Relaxed structures from a DFT study of CHOH adsorbed on Al-terminated Al3Ti(110)

They can include metastable forms and reference structures, such as a clean host or a free molecule. Learned potentials proposed many of the starting structures, and made any amorphous part.

A slab (Al66CH2OTi18), relaxed in rev-vdW-DF2 with the first 48 atoms held:
88
Lattice="10.842 0 0 -2.7105 12.9145 0 0 0 22.5" pbc="T T F"
Al 1.355 2.152 6
Al 4.066 2.152 6
Al 6.776 2.152 6
Al 9.487 2.152 6
Al -1.355 6.457 6
Al 1.355 6.457 6
Al 4.066 6.457 6
Al 6.776 6.457 6
Al -1.355 10.762 6
Al 1.355 10.762 6
Al 4.066 10.762 6
Al 6.776 10.762 6
Al 0 0 7.355
Ti 2.711 0 7.355
Al 5.421 0 7.355
Ti 8.132 0 7.355
Ti 0 4.305 7.355
Al 2.71 4.305 7.355
Ti 5.421 4.305 7.355
Al 8.132 4.305 7.355
Al 0 8.61 7.355
Ti 2.711 8.61 7.355
Al 5.421 8.61 7.355
Ti 8.131 8.61 7.355
Al 1.355 2.152 8.71
Al 4.066 2.152 8.71
Al 6.776 2.152 8.71
Al 9.487 2.152 8.71
Al -1.355 6.457 8.71
Al 1.355 6.457 8.71
Al 4.066 6.457 8.71
Al 6.776 6.457 8.71
Al -1.355 10.762 8.71
Al 1.355 10.762 8.71
Al 4.066 10.762 8.71
Al 6.776 10.762 8.71
Ti 0 0 10.066
Al 2.711 0 10.066
Ti 5.421 0 10.066
Al 8.132 0 10.066
Al 0 4.305 10.066
Ti 2.71 4.305 10.066
Al 5.421 4.305 10.066
Ti 8.132 4.305 10.066
Ti 0 8.61 10.066
Al 2.711 8.61 10.066
Ti 5.421 8.61 10.066
Al 8.131 8.61 10.066
Al 1.349 2.155 11.391
Al 4.063 2.162 11.435
Al 6.765 2.165 11.427
Al 9.478 2.155 11.398
Al 1.36 6.452 11.413
Al 4.067 6.456 11.398
Al 6.784 6.462 11.408
Al 9.486 6.453 11.41
Al -1.352 10.757 11.403
Al 1.358 10.764 11.403
Al 4.065 10.764 11.408
Al 6.777 10.758 11.407
Ti 2.709 0 12.767
Ti 0.001 4.31 12.767
Ti 2.71 8.624 12.783
Ti 8.14 8.615 12.778
Ti 5.439 12.91 12.777
Al 5.436 0.038 12.949
Al 2.692 4.306 12.926
Ti 5.419 4.267 12.908
Al 8.141 4.301 12.94
Al -2.699 12.898 12.939
Al 0.003 8.622 12.97
Al 5.427 8.633 12.954
Al 9.541 2.137 14.033
Al 1.314 2.162 14.037
Al 4.052 6.498 14.038
Al 6.917 2.084 14.114
Al -1.351 6.47 14.064
Al 1.354 6.466 14.067
Al 6.791 6.497 14.058
Al -1.35 10.768 14.06
Al 1.357 10.777 14.054
Al 4.073 10.78 14.062
Al 6.784 10.77 14.062
Al 3.927 1.992 14.153
C 5.11 3.401 14.924
H 4.566 3.96 15.697
O 6.321 2.766 15.773
H 6.882 3.524 16.048

A slab (Al66CH2OTi18), relaxed in rev-vdW-DF2 with the first 48 atoms held:
88
Lattice="10.842 0 0 -2.7105 12.9145 0 0 0 22.5" pbc="T T F"
Al 1.355 2.152 6
Al 4.066 2.152 6
Al 6.776 2.152 6
Al 9.487 2.152 6
Al -1.355 6.457 6
Al 1.355 6.457 6
Al 4.066 6.457 6
Al 6.776 6.457 6
Al -1.355 10.762 6
Al 1.355 10.762 6
Al 4.066 10.762 6
Al 6.776 10.762 6
Al 0 0 7.355
Ti 2.711 0 7.355
Al 5.421 0 7.355
Ti 8.132 0 7.355
Ti 0 4.305 7.355
Al 2.71 4.305 7.355
Ti 5.421 4.305 7.355
Al 8.132 4.305 7.355
Al 0 8.61 7.355
Ti 2.711 8.61 7.355
Al 5.421 8.61 7.355
Ti 8.131 8.61 7.355
Al 1.355 2.152 8.71
Al 4.066 2.152 8.71
Al 6.776 2.152 8.71
Al 9.487 2.152 8.71
Al -1.355 6.457 8.71
Al 1.355 6.457 8.71
Al 4.066 6.457 8.71
Al 6.776 6.457 8.71
Al -1.355 10.762 8.71
Al 1.355 10.762 8.71
Al 4.066 10.762 8.71
Al 6.776 10.762 8.71
Ti 0 0 10.066
Al 2.711 0 10.066
Ti 5.421 0 10.066
Al 8.132 0 10.066
Al 0 4.305 10.066
Ti 2.71 4.305 10.066
Al 5.421 4.305 10.066
Ti 8.132 4.305 10.066
Ti 0 8.61 10.066
Al 2.711 8.61 10.066
Ti 5.421 8.61 10.066
Al 8.131 8.61 10.066
Al 1.363 2.157 11.411
Al 4.069 2.155 11.403
Al 6.784 2.15 11.41
Al 9.488 2.152 11.408
Al 4.064 6.448 11.441
Al 1.35 6.455 11.391
Al 6.765 6.453 11.415
Al 9.478 6.452 11.393
Al -1.356 10.763 11.406
Al 1.358 10.768 11.403
Al 4.069 10.759 11.404
Al 6.777 10.757 11.404
Ti 0.007 4.291 12.761
Ti 2.703 8.612 12.767
Ti 8.148 8.606 12.773
Ti 0.003 12.91 12.778
Ti 5.429 12.896 12.784
Al 2.703 4.307 12.935
Ti 5.442 4.368 12.925
Al 0.007 8.625 12.94
Al 5.433 8.559 12.937
Al 8.155 4.285 12.95
Al -2.704 12.899 12.968
Al 2.717 12.895 12.954
Al 4.061 2.115 14.043
Al 1.294 6.44 14.034
Al -1.296 6.462 14.028
Al 1.36 2.14 14.065
Al 6.793 2.111 14.065
Al 9.496 2.132 14.067
Al 6.941 6.47 14.093
Al 4.067 10.747 14.056
Al 6.785 10.733 14.057
Al -1.352 10.75 14.059
Al 1.356 10.758 14.059
Al 3.879 6.613 14.163
C 5.148 5.363 14.977
H 4.784 4.581 15.651
O 6.355 6.013 15.808
H 5.998 6.698 16.406

A slab (Al66CH2OTi18), relaxed in rev-vdW-DF2 with the first 48 atoms held:
88
Lattice="10.842 0 0 -2.7105 12.9145 0 0 0 22.5" pbc="T T F"
Al 1.355 2.152 6
Al 4.066 2.152 6
Al 6.776 2.152 6
Al 9.487 2.152 6
Al -1.355 6.457 6
Al 1.355 6.457 6
Al 4.066 6.457 6
Al 6.776 6.457 6
Al -1.355 10.762 6
Al 1.355 10.762 6
Al 4.066 10.762 6
Al 6.776 10.762 6
Al 0 0 7.355
Ti 2.711 0 7.355
Al 5.421 0 7.355
Ti 8.132 0 7.355
Ti 0 4.305 7.355
Al 2.71 4.305 7.355
Ti 5.421 4.305 7.355
Al 8.132 4.305 7.355
Al 0 8.61 7.355
Ti 2.711 8.61 7.355
Al 5.421 8.61 7.355
Ti 8.131 8.61 7.355
Al 1.355 2.152 8.71
Al 4.066 2.152 8.71
Al 6.776 2.152 8.71
Al 9.487 2.152 8.71
Al -1.355 6.457 8.71
Al 1.355 6.457 8.71
Al 4.066 6.457 8.71
Al 6.776 6.457 8.71
Al -1.355 10.762 8.71
Al 1.355 10.762 8.71
Al 4.066 10.762 8.71
Al 6.776 10.762 8.71
Ti 0 0 10.066
Al 2.711 0 10.066
Ti 5.421 0 10.066
Al 8.132 0 10.066
Al 0 4.305 10.066
Ti 2.71 4.305 10.066
Al 5.421 4.305 10.066
Ti 8.132 4.305 10.066
Ti 0 8.61 10.066
Al 2.711 8.61 10.066
Ti 5.421 8.61 10.066
Al 8.131 8.61 10.066
Al 1.354 2.159 11.4
Al 4.066 2.154 11.403
Al 6.779 2.156 11.403
Al 9.485 2.16 11.401
Al -1.352 6.47 11.411
Al 1.356 6.464 11.401
Al 4.067 6.462 11.404
Al 6.77 6.468 11.413
Al -1.35 10.761 11.402
Al 6.771 10.759 11.397
Al 1.367 10.738 11.492
Al 4.054 10.736 11.484
Ti 2.692 0.033 12.754
Ti 8.15 0.028 12.752
Ti -0.01 4.292 12.765
Ti 5.427 4.282 12.781
Ti 8.133 8.615 12.776
Al -0.001 0.029 12.931
Al 5.423 0.048 12.854
Al 2.709 4.264 12.919
Ti 2.713 8.563 12.901
Al 8.131 4.298 12.965
Al -0.002 8.635 12.986
Al 5.424 8.635 12.973
Al 1.314 6.341 14.028
Al 4.091 6.372 14.042
Al 6.823 10.785 14.046
Al 4.058 2.144 14.07
Al 6.789 2.148 14.064
Al 1.345 2.152 14.06
Al 9.485 2.152 14.058
Al 6.779 6.447 14.064
Al 9.474 6.446 14.063
Al -1.393 10.784 14.051
Al 1.214 11.012 14.193
Al 4.212 10.996 14.174
O 2.783 8.878 15.209
C 2.72 10.358 15.332
H 1.946 8.486 15.539
H 2.768 10.656 16.393

A slab (Al66CH2OTi18), relaxed in rev-vdW-DF2 with the first 48 atoms held:
88
Lattice="10.842 0 0 -2.7105 12.9145 0 0 0 22.5" pbc="T T F"
Al 1.355 2.152 6
Al 4.066 2.152 6
Al 6.776 2.152 6
Al 9.487 2.152 6
Al -1.355 6.457 6
Al 1.355 6.457 6
Al 4.066 6.457 6
Al 6.776 6.457 6
Al -1.355 10.762 6
Al 1.355 10.762 6
Al 4.066 10.762 6
Al 6.776 10.762 6
Al 0 0 7.355
Ti 2.711 0 7.355
Al 5.421 0 7.355
Ti 8.132 0 7.355
Ti 0 4.305 7.355
Al 2.71 4.305 7.355
Ti 5.421 4.305 7.355
Al 8.132 4.305 7.355
Al 0 8.61 7.355
Ti 2.711 8.61 7.355
Al 5.421 8.61 7.355
Ti 8.131 8.61 7.355
Al 1.355 2.152 8.71
Al 4.066 2.152 8.71
Al 6.776 2.152 8.71
Al 9.487 2.152 8.71
Al -1.355 6.457 8.71
Al 1.355 6.457 8.71
Al 4.066 6.457 8.71
Al 6.776 6.457 8.71
Al -1.355 10.762 8.71
Al 1.355 10.762 8.71
Al 4.066 10.762 8.71
Al 6.776 10.762 8.71
Ti 0 0 10.066
Al 2.711 0 10.066
Ti 5.421 0 10.066
Al 8.132 0 10.066
Al 0 4.305 10.066
Ti 2.71 4.305 10.066
Al 5.421 4.305 10.066
Ti 8.132 4.305 10.066
Ti 0 8.61 10.066
Al 2.711 8.61 10.066
Ti 5.421 8.61 10.066
Al 8.131 8.61 10.066
Al 1.358 2.157 11.409
Al 4.067 2.152 11.405
Al 6.775 2.152 11.405
Al 9.484 2.157 11.409
Al -1.356 6.461 11.408
Al 1.356 6.454 11.405
Al 4.065 6.454 11.403
Al 6.776 6.46 11.408
Al -1.352 10.764 11.393
Al 6.774 10.763 11.393
Al 1.37 10.754 11.474
Al 4.051 10.754 11.474
Ti 2.71 8.561 12.726
Ti 2.701 0.015 12.768
Ti 8.141 0.013 12.769
Ti -0.001 4.313 12.786
Ti 5.421 4.306 12.787
Ti 8.132 8.617 12.776
Al 0 0.031 12.943
Al 2.711 12.905 12.901
Al 2.71 4.315 12.961
Al 8.131 4.311 12.968
Al 0.008 8.638 12.973
Al 5.413 8.638 12.974
Al -1.389 10.778 14.041
Al 6.81 10.778 14.042
Al 1.356 2.161 14.066
Al 4.065 2.154 14.061
Al 6.777 2.153 14.06
Al 9.485 2.16 14.067
Al 1.349 6.466 14.058
Al 4.072 6.464 14.057
Al 6.779 6.463 14.063
Al 9.483 6.466 14.062
Al 1.258 10.847 14.187
Al 4.161 10.845 14.188
C 2.708 10.533 15.579
H 2.703 8.581 15.795
H 2.71 11.397 16.268
O 2.707 9.367 16.383
